Relaxed structures from a DFT study of As on N's site in InAl7N8 (Cm)

They can include metastable forms and reference structures, such as a clean host or a free molecule. Learned potentials proposed many of the starting structures, and made any amorphous part.

A periodic cell (Al28AsIn4N31), relaxed in r2SCAN:
64
Lattice="-5.0701 6.3149 5.4776 5.0701 6.3149 -5.4776 -5.1002 6.3149 -5.4806" pbc="T T T"
Al -0.006 11.02 -8.146
N -0.722 9.447 -7.418
Al -2.61 9.429 -7.266
Al -2.515 12.628 -7.324
N -0.601 12.628 -7.302
Al -2.61 15.828 -7.266
N -2.986 6.313 -5.467
As 1.843 6.312 -5.46
In 0.037 9.407 -5.467
Al -5.102 9.503 -5.459
N -3.186 9.467 -5.467
N 2.137 9.55 -5.464
In -5.052 12.628 -5.491
N -2.95 12.628 -5.49
Al -0.036 12.628 -5.451
Al -5.102 15.753 -5.459
N -3.186 15.789 -5.466
Al -0.516 6.313 -5.437
Al -2.526 11.019 -4.593
Al -2.526 14.236 -4.592
Al -2.66 7.926 -4.481
N -5.752 10.956 -4.479
N -0.655 11.137 -4.502
N -5.751 14.3 -4.479
N -0.808 7.834 -4.412
N -5.648 8.055 -4.427
Al 2.662 8.132 -4.374
N -5.648 17.201 -4.426
N -3.179 11 -2.811
Al 0.004 11.037 -2.763
N -3.179 14.257 -2.81
N -3.195 4.718 -2.662
Al -0.027 4.745 -2.724
Al -5.076 7.921 -2.669
N -3.195 7.908 -2.661
Al -0.027 7.882 -2.724
Al -5.108 11.049 -2.735
Al -5.107 14.207 -2.735
N 1.905 4.694 -2.649
N 1.905 7.932 -2.649
Al -2.501 12.628 -2.129
N -0.699 6.313 -1.956
N -0.629 12.628 -2.043
N -5.793 9.495 -1.941
Al -7.677 12.628 -1.867
N -5.785 12.628 -1.875
Al -2.491 3.147 -1.824
N -0.581 3.143 -1.815
Al -2.591 6.313 -1.81
Al -2.492 9.48 -1.824
N -0.582 9.483 -1.815
N -3.158 6.314 0.027
N -2.933 9.391 0.014
In -5.033 9.534 0.01
In -0.099 12.629 -0.015
Al -2.523 4.786 0.947
Al -2.522 7.841 0.948
N -5.724 7.804 0.975
Al -7.731 11.015 0.996
Al -2.408 10.809 1.104
N -5.878 11.106 1.066
N -3.174 4.739 2.743
Al -5.066 7.904 2.714
N -3.174 7.888 2.744

A periodic cell (Al28AsIn4N31, charge +2), relaxed in r2SCAN:
64
Lattice="-5.0701 6.3149 5.4776 5.0701 6.3149 -5.4776 -5.1002 6.3149 -5.4806" pbc="T T T"
Al -0.016 11.037 -8.044
N -0.723 9.439 -7.42
Al -2.487 12.642 -7.277
N -0.59 12.651 -7.281
Al -2.614 15.824 -7.264
Al -2.605 9.402 -7.232
Al -0.892 6.405 -5.507
In 4.939 6.387 -5.534
In 0.032 9.442 -5.465
N -3.227 9.463 -5.455
N 2.135 9.499 -5.478
In -5.063 12.609 -5.502
N -2.962 12.634 -5.462
N -3.184 15.76 -5.472
As 1.703 6.137 -5.32
Al -2.547 11.025 -4.586
Al -2.525 14.229 -4.571
N -5.778 10.952 -4.481
N -0.673 11.166 -4.502
N -5.747 14.285 -4.476
N -0.839 7.883 -4.426
N -5.72 8.046 -4.439
Al -2.689 7.989 -4.432
N -5.42 17.217 -4.441
Al 2.581 8.112 -4.331
N -3.21 10.976 -2.802
Al -0.035 11.041 -2.766
N -3.18 14.246 -2.775
N -3.182 4.718 -2.658
Al 0.15 4.81 -2.73
Al -5.1 7.929 -2.664
Al -0.039 7.882 -2.744
Al -5.133 11.042 -2.745
Al -5.102 14.214 -2.739
N 2.048 4.691 -2.601
N -3.219 7.905 -2.648
N 1.885 7.923 -2.618
Al -2.606 12.59 -2.11
N -0.688 6.304 -1.989
Al -7.7 12.608 -1.95
N -0.719 12.646 -2.023
N -0.561 3.207 -1.88
N -5.804 9.503 -1.928
N -5.804 12.644 -1.899
Al -2.473 3.155 -1.839
Al -2.575 6.312 -1.816
Al -2.493 9.47 -1.82
N -0.591 9.479 -1.837
Al -0.04 3.207 0.004
Al -5.099 6.338 0.038
N -3.158 6.297 0.018
N -2.845 9.377 0.029
Al -0.02 9.355 -0.043
In -4.973 9.538 -0.01
N -7.967 12.594 0.024
Al -2.541 4.761 0.932
Al -2.516 7.809 0.949
N -4.994 11.466 0.862
N -5.719 7.855 0.97
Al -8.358 10.995 0.981
Al -2.237 10.722 1.172
N -3.21 4.724 2.735
Al -5.088 7.927 2.708
N -3.196 7.878 2.749

A periodic cell (Al28AsIn4N31, charge +2, atomic moments summing to 1.3 μB), relaxed in r2SCAN:
64
Lattice="-5.0701 6.3149 5.4776 5.0701 6.3149 -5.4776 -5.1002 6.3149 -5.4806" pbc="T T T"
Al 0.008 11.032 -8.139
N -0.729 9.457 -7.433
Al -2.614 9.424 -7.255
Al -2.506 12.628 -7.29
N -0.594 12.628 -7.295
Al -2.614 15.833 -7.255
N -2.885 6.313 -5.479
As 1.796 6.313 -5.478
In 0.017 9.44 -5.484
Al -5.1 9.499 -5.469
N -3.181 9.46 -5.457
N 2.127 9.482 -5.464
In -5.069 12.628 -5.488
N -2.965 12.628 -5.472
Al -5.1 15.757 -5.469
N -3.182 15.795 -5.457
Al -0.04 12.628 -5.447
Al -2.534 11.022 -4.596
Al -2.534 14.235 -4.596
Al -2.635 7.956 -4.462
N -5.766 10.941 -4.49
N -0.664 11.145 -4.492
N -5.766 14.316 -4.489
N -0.747 7.825 -4.426
N -5.64 8.024 -4.437
N -5.641 17.233 -4.437
Al 2.707 8.181 -4.281
Al -5.115 11.033 -2.753
N -3.188 10.995 -2.805
Al -0.008 11.031 -2.759
Al -5.115 14.224 -2.753
N -3.188 14.261 -2.805
N -3.177 4.714 -2.663
Al -0.019 4.749 -2.707
Al -5.062 7.909 -2.662
N -3.177 7.913 -2.663
Al -0.019 7.877 -2.707
N 1.906 4.707 -2.632
N 1.907 7.92 -2.632
Al -2.514 12.628 -2.214
N -0.696 6.313 -1.958
N -5.799 9.484 -1.956
N -0.66 12.628 -2.006
Al -7.68 12.628 -1.931
N -5.771 12.628 -1.893
Al -2.482 3.139 -1.829
N -0.579 3.144 -1.816
Al -2.578 6.313 -1.81
Al -2.482 9.487 -1.829
N -0.579 9.482 -1.817
N -3.161 6.313 0.02
In -5.054 9.501 -0.006
N -2.943 9.46 0.014
Al -5.863 12.628 -0.001
In -0.004 12.628 -0.021
Al -2.529 4.777 0.94
Al -2.529 7.85 0.94
N -5.734 7.796 0.986
Al -7.705 10.984 1.016
N -5.817 11.116 1.052
Al -2.363 10.761 1.197
N -3.183 4.734 2.735
Al -5.078 7.91 2.719
N -3.183 7.892 2.735

A periodic cell (Al28AsIn4N31, charge +4), relaxed in r2SCAN:
64
Lattice="-5.0701 6.3149 5.4776 5.0701 6.3149 -5.4776 -5.1002 6.3149 -5.4806" pbc="T T T"
Al 0.12 11.114 -7.997
N -0.804 9.526 -7.545
Al -2.488 12.627 -7.267
N -0.577 12.675 -7.271
Al -2.619 15.811 -7.31
Al -2.688 9.382 -7.137
Al -0.894 6.372 -5.515
In 4.982 6.385 -5.539
N 2.093 9.43 -5.489
In -0.021 9.461 -5.524
In -5.09 12.652 -5.488
N -2.986 12.654 -5.459
N -3.147 15.745 -5.495
N -3.225 9.446 -5.384
Al -0.042 12.656 -5.434
Al -2.555 11.046 -4.594
Al -2.539 14.216 -4.555
N -0.773 7.859 -4.472
N -5.801 10.97 -4.496
N -0.677 11.166 -4.52
N -5.838 14.391 -4.507
N -5.693 8.033 -4.44
Al -2.642 7.967 -4.411
N -5.273 17.237 -4.418
Al 2.656 8.111 -4.336
Al -0.019 7.876 -2.769
N -3.218 10.996 -2.832
Al -5.135 11.058 -2.766
Al -0.039 11.05 -2.782
Al -5.139 14.244 -2.767
N -3.221 14.253 -2.756
Al 0.128 4.79 -2.69
Al -5.07 7.939 -2.665
N 1.898 7.873 -2.691
N -3.098 4.728 -2.636
N -3.183 7.934 -2.618
N 2.003 4.666 -2.504
Al -2.639 12.6 -2.121
N -0.665 6.321 -1.985
N -5.805 9.511 -1.96
Al -7.69 12.602 -1.952
N -0.759 12.63 -2
Al -2.469 9.535 -1.868
N -0.576 9.479 -1.863
N -5.787 12.667 -1.906
Al -2.451 3.139 -1.831
N -0.554 3.187 -1.844
Al -2.526 6.341 -1.806
Al 0.03 9.389 -0.093
Al -0.032 3.212 0.027
N -3.167 6.34 0.014
In -5.134 9.506 -0.011
N -2.859 9.79 0.041
N -7.938 12.587 0.024
As -3.313 11.821 0.188
Al -2.56 4.751 0.923
N -5.034 11.409 0.89
N -5.726 7.831 1.003
Al -2.576 7.819 0.979
Al -8.3 10.981 0.989
Al -1.903 10.435 1.605
N -3.215 4.729 2.721
Al -5.115 7.915 2.743
N -3.217 7.888 2.759

A periodic cell (Al28AsIn4N31, charge -2), relaxed in r2SCAN:
64
Lattice="-5.0701 6.3149 5.4776 5.0701 6.3149 -5.4776 -5.1002 6.3149 -5.4806" pbc="T T T"
Al -0.016 11.031 -8.149
N -0.738 9.453 -7.406
Al -2.617 9.422 -7.251
Al -2.498 12.629 -7.287
N -0.59 12.629 -7.27
Al -2.617 15.837 -7.25
As 1.74 6.316 -5.45
In 0.063 9.403 -5.478
N 2.154 9.54 -5.453
In -5.051 12.629 -5.457
N -2.947 12.629 -5.459
Al -0.646 6.314 -5.378
Al -5.1 9.434 -5.433
N -3.172 9.455 -5.44
Al -0.033 12.629 -5.424
Al -5.1 15.824 -5.433
N -3.172 15.804 -5.44
N -2.567 6.314 -5.342
Al -2.506 11.019 -4.558
Al -2.506 14.239 -4.557
N -5.753 10.934 -4.496
N -0.632 11.109 -4.53
N -5.753 14.324 -4.496
Al -2.587 7.935 -4.435
N -5.686 8.02 -4.395
Al 2.655 8.109 -4.352
N -5.684 17.24 -4.396
N -0.733 7.903 -4.337
N -3.257 10.952 -2.813
N -3.257 14.307 -2.812
Al -0.005 4.723 -2.67
Al -5.086 7.913 -2.671
Al -0.005 7.906 -2.671
Al -5.163 11.042 -2.737
Al -0.027 11.084 -2.734
Al -5.163 14.216 -2.738
N -3.194 4.718 -2.632
N 1.913 4.707 -2.604
N -3.194 7.911 -2.632
N 1.912 7.922 -2.604
N -0.914 12.629 -2.328
Al -2.665 12.629 -2.177
N -0.69 6.314 -1.931
N -5.808 9.491 -1.927
N -5.809 12.629 -1.91
Al -2.496 3.135 -1.806
N -0.588 3.131 -1.785
Al -2.585 6.314 -1.793
Al -2.496 9.494 -1.806
N -0.588 9.498 -1.785
Al -7.77 12.63 -1.764
N -3.15 6.314 0.04
N -2.916 9.403 0.025
In -5.007 9.54 0.001
N -5.702 7.835 0.948
Al -2.519 4.776 0.961
Al -2.519 7.853 0.961
Al -7.657 11.008 1.043
Al -2.414 10.835 1.125
N -5.804 11.04 1.141
N -3.181 4.729 2.738
Al -5.097 7.859 2.745
N -3.181 7.9 2.737
In -5.07 6.316 5.277

A periodic cell (Al28AsIn4N31, charge +1, atomic moments summing to 0.6 μB), relaxed in r2SCAN:
64
Lattice="-5.0701 6.3149 5.4776 5.0701 6.3149 -5.4776 -5.1002 6.3149 -5.4806" pbc="T T T"
Al -0.007 11.026 -8.147
N -0.725 9.451 -7.423
Al -2.612 9.426 -7.262
Al -2.509 12.628 -7.313
N -0.596 12.628 -7.299
Al -2.612 15.83 -7.262
N -2.892 6.313 -5.472
Al -0.743 6.313 -5.463
In 0.041 9.432 -5.477
Al -5.106 9.502 -5.461
N -3.184 9.461 -5.462
N 2.138 9.551 -5.465
In -5.056 12.628 -5.491
N -2.955 12.628 -5.484
Al -5.106 15.754 -5.461
N -3.184 15.795 -5.462
As 1.86 6.312 -5.448
Al -0.035 12.628 -5.448
Al -2.529 11.021 -4.596
Al -2.53 14.235 -4.595
Al -2.639 7.957 -4.465
N -5.755 10.952 -4.481
N -0.66 11.143 -4.493
N -5.755 14.304 -4.481
N -0.762 7.833 -4.421
N -5.656 8.037 -4.436
N -5.656 17.219 -4.436
Al 2.659 8.167 -4.346
N -3.183 10.994 -2.81
Al -0.009 11.034 -2.757
N -3.183 14.263 -2.81
N -3.189 4.717 -2.669
Al -0.017 4.746 -2.713
Al -5.078 7.915 -2.669
N -3.189 7.91 -2.67
Al -0.017 7.881 -2.712
Al -5.106 11.035 -2.745
Al -5.106 14.221 -2.745
N 1.907 4.696 -2.639
N 1.907 7.931 -2.639
Al -2.529 12.628 -2.176
N -0.698 6.313 -1.959
N -0.661 12.628 -2.005
N -5.795 9.491 -1.946
Al -7.675 12.628 -1.912
N -5.764 12.628 -1.882
Al -2.488 3.149 -1.822
N -0.58 3.146 -1.815
Al -2.588 6.313 -1.81
Al -2.488 9.478 -1.822
N -0.58 9.48 -1.814
N -3.16 6.313 0.022
N -2.932 9.39 0.012
In -5.03 9.509 0
In -0.028 12.628 -0.005
Al -2.524 4.789 0.941
Al -2.524 7.837 0.942
N -5.73 7.798 0.984
Al -7.71 10.985 1.012
Al -2.411 10.774 1.132
N -5.832 11.108 1.056
N -3.182 4.742 2.743
Al -5.079 7.907 2.721
N -3.182 7.884 2.743

A periodic cell (Al28AsIn4N31, charge +3, atomic moments summing to 0.6 μB), relaxed in r2SCAN:
64
Lattice="-5.0701 6.3149 5.4776 5.0701 6.3149 -5.4776 -5.1002 6.3149 -5.4806" pbc="T T T"
Al 0.004 11.044 -8.036
N -0.731 9.45 -7.429
Al -2.483 12.628 -7.268
N -0.588 12.653 -7.278
Al -2.621 15.822 -7.277
Al -2.608 9.396 -7.213
Al -0.922 6.403 -5.522
In 4.97 6.38 -5.534
In 0.013 9.456 -5.471
N 2.123 9.484 -5.49
In -5.073 12.613 -5.502
N -2.97 12.64 -5.458
N -3.189 15.755 -5.49
N -3.219 9.469 -5.434
Al -2.549 11.036 -4.578
Al -2.533 14.236 -4.579
N -5.782 10.947 -4.485
N -0.679 11.172 -4.495
N -5.759 14.292 -4.483
N -0.823 7.872 -4.441
N -5.694 8.04 -4.445
Al -2.679 7.989 -4.428
N -5.411 17.217 -4.438
Al 2.648 8.172 -4.328
Al -0.047 7.878 -2.752
N -3.214 11.001 -2.764
Al -0.037 11.04 -2.765
N -3.193 14.267 -2.781
N -3.169 4.723 -2.662
Al 0.145 4.799 -2.713
Al -5.085 7.924 -2.659
N 1.888 7.89 -2.671
Al -5.144 11.045 -2.747
Al -5.115 14.222 -2.747
N 2.035 4.684 -2.578
N -3.207 7.914 -2.644
Al -2.593 12.638 -2.155
N -0.686 6.301 -1.996
Al -7.701 12.605 -1.964
N -0.729 12.647 -2.009
N -0.559 3.203 -1.875
N -5.811 9.498 -1.934
N -5.805 12.644 -1.904
Al -2.468 3.163 -1.848
Al -2.568 6.316 -1.817
Al -2.486 9.474 -1.815
N -0.587 9.475 -1.845
Al -0.021 9.353 -0.052
Al -0.025 3.212 0
Al -5.104 6.34 0.041
N -3.162 6.304 0.014
N -2.853 9.416 0.037
In -4.988 9.517 -0.017
N -7.967 12.589 0.02
As -3.414 12.353 0.197
Al -2.544 4.766 0.925
Al -2.522 7.814 0.949
N -5 11.469 0.856
N -5.728 7.855 0.979
Al -8.359 10.987 0.978
Al -2.194 10.673 1.251
N -3.213 4.719 2.725
Al -5.087 7.929 2.712
N -3.199 7.88 2.75

A periodic cell (Al28AsIn4N31, charge +3, atomic moments summing to 1.9 μB), relaxed in r2SCAN:
64
Lattice="-5.0701 6.3149 5.4776 5.0701 6.3149 -5.4776 -5.1002 6.3149 -5.4806" pbc="T T T"
Al 0.007 11.037 -8.14
N -0.733 9.464 -7.435
Al -2.612 9.428 -7.258
Al -2.497 12.628 -7.298
N -0.592 12.628 -7.295
Al -2.612 15.828 -7.258
N -2.884 6.313 -5.474
Al -0.851 6.313 -5.455
Al -5.095 9.508 -5.473
N -3.181 9.474 -5.461
In 0.008 9.455 -5.485
N 2.119 9.506 -5.474
In -5.071 12.628 -5.493
N -2.966 12.628 -5.479
Al -5.095 15.748 -5.473
N -3.181 15.782 -5.461
As 1.681 6.313 -5.435
Al -0.04 12.628 -5.445
Al -2.531 11.03 -4.595
Al -2.531 14.227 -4.595
Al -2.646 7.969 -4.462
N -5.762 10.943 -4.482
N -0.667 11.151 -4.479
N -5.762 14.313 -4.482
N -0.755 7.836 -4.428
N -5.642 8.024 -4.446
N -5.642 17.232 -4.446
Al 2.726 8.247 -4.295
N -3.183 11.009 -2.77
Al 0.006 11.025 -2.756
N -3.183 14.248 -2.77
N -3.179 4.711 -2.668
N 1.904 4.724 -2.674
Al -0.029 4.75 -2.712
Al -5.063 7.904 -2.662
N -3.179 7.916 -2.668
Al -0.029 7.876 -2.712
N 1.904 7.902 -2.674
Al -5.114 11.026 -2.744
Al -5.114 14.229 -2.744
Al -2.451 12.628 -2.253
N -0.699 6.313 -1.962
N -5.803 9.477 -1.958
N -0.636 12.628 -1.993
Al -7.68 12.628 -1.925
N -5.743 12.628 -1.869
N -0.571 3.148 -1.816
Al -2.474 3.153 -1.827
Al -2.581 6.313 -1.816
Al -2.474 9.474 -1.827
N -0.571 9.478 -1.816
N -3.162 6.313 0.015
N -2.951 9.435 0.004
In -5.062 9.486 -0.007
Al -2.526 4.791 0.938
Al -2.526 7.835 0.938
N -5.737 7.79 0.999
Al -7.717 10.972 1.016
N -5.826 11.105 1.05
Al -2.344 10.694 1.183
N -3.171 4.734 2.737
Al -5.064 7.917 2.722
N -3.171 7.893 2.737
In -5.064 6.313 5.467

A periodic cell (Al28AsIn4N31, charge +6), relaxed in r2SCAN:
64
Lattice="-5.0701 6.3149 5.4776 5.0701 6.3149 -5.4776 -5.1002 6.3149 -5.4806" pbc="T T T"
Al 0.129 11.17 -8.029
N -0.829 9.552 -7.558
Al -2.606 15.836 -7.357
Al -2.48 12.688 -7.319
N -0.588 12.697 -7.284
Al -2.742 9.417 -7.174
N -2.866 6.297 -5.459
Al -0.89 6.363 -5.486
In 4.988 6.378 -5.518
In -0.036 9.477 -5.515
N 2.075 9.475 -5.514
N -3.008 12.646 -5.507
N -3.082 15.747 -5.525
N -3.233 9.502 -5.417
Al -0.062 12.634 -5.446
Al -2.572 11.067 -4.568
Al -2.534 14.207 -4.586
N -0.769 7.86 -4.478
N -5.71 8.039 -4.457
N -5.794 11.004 -4.484
N -0.705 11.168 -4.511
N -5.879 14.48 -4.474
N -5.219 17.213 -4.45
Al -2.639 7.997 -4.429
Al 2.651 8.193 -4.365
N 2.017 4.748 -2.846
Al -0.032 7.902 -2.781
Al -0.022 11.06 -2.788
N -3.21 14.269 -2.766
N -3.078 4.751 -2.654
Al -0.075 4.78 -2.65
N 1.889 7.893 -2.738
Al -5.066 7.956 -2.691
Al -5.13 11.089 -2.747
N -3.211 11.066 -2.724
Al -5.112 14.217 -2.716
N -3.183 7.983 -2.627
Al -2.509 12.663 -2.212
N -0.679 6.364 -1.964
N -5.803 9.524 -2.008
N -0.701 12.648 -1.989
N -0.579 9.495 -1.866
Al -7.679 12.621 -1.939
N -5.756 12.673 -1.864
Al -2.463 3.165 -1.835
N -0.55 3.182 -1.818
Al -2.55 6.376 -1.823
Al -2.473 9.559 -1.809
Al 0.136 9.397 -0.17
In -5.237 9.433 -0.058
Al -0.043 3.23 0.045
N -3.193 6.318 -0.017
In -0.015 6.374 0.008
N -2.901 9.705 0.158
As -3.368 11.482 0.781
Al -2.561 4.773 0.912
Al -2.678 7.782 0.933
N -5.196 11.288 0.948
N -5.733 7.788 1.023
Al -8.257 10.992 0.971
Al -1.533 9.869 1.623
N -3.205 4.757 2.709
Al -5.095 7.926 2.746
N -3.196 7.92 2.742

A periodic cell (Al28AsIn4N31, charge +5, atomic moments summing to 0.6 μB), relaxed in r2SCAN:
64
Lattice="-5.0701 6.3149 5.4776 5.0701 6.3149 -5.4776 -5.1002 6.3149 -5.4806" pbc="T T T"
Al 0.121 11.152 -8.012
N -0.811 9.539 -7.547
Al -2.486 12.627 -7.305
N -0.583 12.691 -7.273
Al -2.618 15.817 -7.331
Al -2.719 9.403 -7.128
Al -0.894 6.374 -5.503
In 4.986 6.388 -5.524
In -0.027 9.475 -5.518
N 2.086 9.464 -5.505
N -3.009 12.652 -5.483
N -3.119 15.741 -5.506
N -3.234 9.474 -5.379
Al -0.056 12.645 -5.443
Al -2.569 11.065 -4.573
Al -2.539 14.204 -4.563
N -0.772 7.864 -4.478
N -5.799 11.002 -4.491
N -0.696 11.17 -4.515
N -5.901 14.491 -4.473
N -5.701 8.045 -4.448
Al -2.641 7.98 -4.416
N -5.25 17.231 -4.435
Al 2.66 8.181 -4.344
Al -0.02 7.883 -2.78
N -3.217 11.031 -2.772
Al -5.136 11.076 -2.756
Al -0.035 11.058 -2.785
N -3.217 14.259 -2.753
Al 0.108 4.781 -2.684
Al -5.07 7.947 -2.675
N 1.896 7.873 -2.721
Al -5.128 14.241 -2.738
N -3.094 4.74 -2.647
N 2.039 4.667 -2.649
N -3.182 7.95 -2.622
Al -2.585 12.63 -2.124
N -0.656 6.329 -1.983
N -5.809 9.519 -1.985
N -0.736 12.64 -1.988
N -0.576 9.483 -1.87
Al -7.686 12.61 -1.944
N -5.772 12.675 -1.888
Al -2.449 3.161 -1.838
N -0.545 3.194 -1.836
Al -2.526 6.348 -1.823
Al -2.47 9.535 -1.849
Al 0.079 9.406 -0.134
Al -0.04 3.232 0.033
N -3.181 6.325 -0.007
In -0.016 6.382 0.003
In -5.203 9.465 -0.03
N -7.937 12.598 0.021
N -2.89 9.755 0.074
As -3.328 11.64 0.362
Al -2.562 4.767 0.918
N -5.086 11.36 0.898
N -5.73 7.805 1.018
Al -2.647 7.788 0.958
Al -8.285 10.986 0.981
Al -1.706 10.065 1.65
N -3.213 4.741 2.715
Al -5.109 7.921 2.752
N -3.209 7.905 2.757

A periodic cell (Al28AsIn4N31), relaxed in r2SCAN:
64
Lattice="-5.0701 6.3149 5.4776 5.0701 6.3149 -5.4776 -5.1002 6.3149 -5.4806" pbc="T T T"
Al 0.079 10.76 -8.362
N -0.741 9.382 -7.456
Al -2.623 9.486 -7.32
Al -2.835 12.631 -7.312
As -0.555 12.632 -7.279
Al -2.624 15.777 -7.319
N -2.98 6.317 -5.466
Al -0.016 6.316 -5.458
N -3.153 9.497 -5.468
In -0.015 9.537 -5.505
N 2.092 9.491 -5.473
N -3.153 15.766 -5.468
In -5.09 6.317 -5.407
N 1.933 6.317 -5.444
N -3.093 12.631 -5.441
Al -2.508 7.911 -4.571
N -0.652 7.8 -4.526
Al 2.52 7.91 -4.525
N -5.765 8.078 -4.546
N -5.734 10.935 -4.452
Al -2.564 11.075 -4.513
Al -2.564 14.187 -4.513
N -5.734 14.328 -4.453
N -5.765 17.185 -4.547
N -0.686 11.138 -4.355
Al -4.991 8.188 -2.884
N -3.111 4.644 -2.77
Al -0.089 4.737 -2.768
Al -0.089 7.896 -2.768
N -3.111 7.989 -2.77
N 1.809 4.719 -2.744
N 1.809 7.914 -2.744
Al -5.09 11.097 -2.716
N -3.185 11.053 -2.695
Al -5.09 14.167 -2.716
N -3.185 14.211 -2.695
Al -0.013 11.05 -2.642
N -0.766 6.316 -2.001
N -5.812 9.566 -1.978
N -0.693 12.631 -1.904
Al -2.481 3.131 -1.815
N -0.586 3.176 -1.805
Al -2.695 6.316 -1.849
Al -2.482 9.502 -1.815
N -0.586 9.457 -1.805
Al -7.595 12.632 -1.818
N -5.676 12.632 -1.813
Al -2.578 12.632 -1.807
Al 0.002 3.207 -0.009
In -0.101 6.316 -0.023
In -5.085 9.411 -0.028
Al 0.002 9.427 -0.009
N -2.978 9.457 0.005
N -3.067 6.317 0.106
Al -4.975 6.316 0.365
Al -7.578 11.037 0.906
Al -2.502 4.711 0.988
Al -2.502 7.923 0.988
Al -2.55 11.039 0.953
N -5.722 11.148 0.952
N -5.756 7.81 1.123
N -3.176 4.755 2.781
Al -5.083 7.898 2.835
N -3.176 7.879 2.781

A periodic cell (Al28AsIn4N31, charge +2), relaxed in r2SCAN:
64
Lattice="-5.0701 6.3149 5.4776 5.0701 6.3149 -5.4776 -5.1002 6.3149 -5.4806" pbc="T T T"
Al 0.014 10.754 -8.306
Al -3.134 12.63 -7.529
N -0.735 9.357 -7.431
Al -2.614 9.453 -7.319
Al -2.614 15.808 -7.32
As -0.804 12.63 -7.03
N -2.771 12.63 -5.656
N -2.989 6.315 -5.478
N 1.928 6.315 -5.451
Al -5.085 9.5 -5.472
N -3.147 9.489 -5.469
In 0.011 9.5 -5.485
N 2.117 9.497 -5.485
Al -5.084 15.76 -5.471
N -3.146 15.772 -5.469
In -5.085 6.316 -5.42
Al -0.035 6.315 -5.449
Al -2.544 7.889 -4.568
Al 2.53 7.917 -4.565
N -0.69 7.796 -4.507
N -5.759 8.053 -4.501
N -5.676 10.947 -4.46
Al -2.472 11.018 -4.528
Al -2.472 14.242 -4.528
N -5.676 14.313 -4.461
N -5.759 17.207 -4.501
N -0.62 11.12 -4.338
Al -0.095 4.673 -2.787
N 1.803 4.659 -2.804
Al -0.095 7.958 -2.787
N 1.803 7.972 -2.803
Al -5.057 8.192 -2.829
N -3.177 4.72 -2.72
N -3.177 7.911 -2.72
Al -5.062 11.101 -2.708
N -3.157 11.053 -2.737
Al -5.063 14.16 -2.708
N -3.158 14.207 -2.737
Al 0.01 11.043 -2.615
N -0.611 6.315 -1.989
N -5.805 9.589 -1.954
N -0.681 12.63 -1.905
Al -2.494 3.136 -1.818
N -0.596 3.172 -1.787
Al -2.583 6.316 -1.818
Al -2.494 9.494 -1.818
N -0.595 9.459 -1.787
Al -7.571 12.631 -1.82
N -5.654 12.63 -1.811
Al -2.565 12.63 -1.82
In -0.018 6.315 0.007
In -5.056 9.444 -0.009
N -2.952 9.448 -0.007
N -3.009 6.315 0.087
Al -4.853 6.315 0.493
Al -2.539 11.028 0.912
Al -7.614 11.057 0.91
Al -2.464 4.704 0.986
Al -2.463 7.926 0.986
N -5.759 11.15 0.97
N -5.69 7.825 1.139
N -3.155 4.766 2.768
N -3.155 7.865 2.767
Al -5.06 7.903 2.863

A periodic cell (Al28AsIn4N31, charge +2, atomic moments summing to 1.3 μB), relaxed in r2SCAN:
64
Lattice="-5.0701 6.3149 5.4776 5.0701 6.3149 -5.4776 -5.1002 6.3149 -5.4806" pbc="T T T"
Al 0.107 10.698 -8.42
N -0.735 9.421 -7.435
Al -2.993 12.63 -7.368
Al -2.628 9.474 -7.312
Al -2.628 15.786 -7.312
As -0.622 12.63 -7.195
N -2.979 6.316 -5.473
N -3.147 9.488 -5.461
In 0.012 9.511 -5.478
N 2.112 9.493 -5.471
N -3.01 12.63 -5.485
N -3.147 15.772 -5.461
In -5.079 6.316 -5.449
Al -0.012 6.315 -5.447
N 1.935 6.315 -5.444
Al -2.509 7.893 -4.579
N -0.658 7.793 -4.512
Al 2.527 7.905 -4.543
N -5.759 8.059 -4.549
Al -2.534 11.052 -4.51
Al -2.534 14.209 -4.511
N -5.759 17.202 -4.549
N -5.702 10.924 -4.44
N -0.661 11.134 -4.366
N -5.702 14.336 -4.44
Al -4.963 8.247 -2.942
Al -0.079 4.718 -2.771
N 1.826 4.702 -2.759
Al -0.079 7.912 -2.771
N 1.826 7.928 -2.759
N -3.132 4.694 -2.74
N -3.132 7.937 -2.74
N -3.173 11.042 -2.701
Al -5.07 11.094 -2.702
Al -5.07 14.166 -2.702
N -3.173 14.219 -2.701
Al -0.002 11.046 -2.641
N -0.686 6.315 -1.979
N -5.806 9.524 -1.958
N -0.69 12.63 -1.925
Al -2.476 3.131 -1.804
N -0.583 3.177 -1.809
Al -2.6 6.315 -1.817
Al -2.476 9.5 -1.804
N -0.583 9.454 -1.809
Al -7.587 12.63 -1.82
N -5.667 12.63 -1.806
Al -2.572 12.63 -1.808
Al 0.015 3.202 -0.02
In -0.073 6.315 0.017
In -5.058 9.435 -0.001
Al 0.014 9.429 -0.02
N -2.959 9.453 0.006
N -3.026 6.315 0.103
Al -4.897 6.315 0.447
Al -2.544 11.04 0.935
Al -7.58 11.052 0.898
Al -2.477 4.7 0.997
Al -2.477 7.93 0.998
N -5.729 11.152 0.966
N -5.731 7.811 1.111
N -3.162 4.755 2.778
Al -5.072 7.899 2.836
N -3.162 7.876 2.778
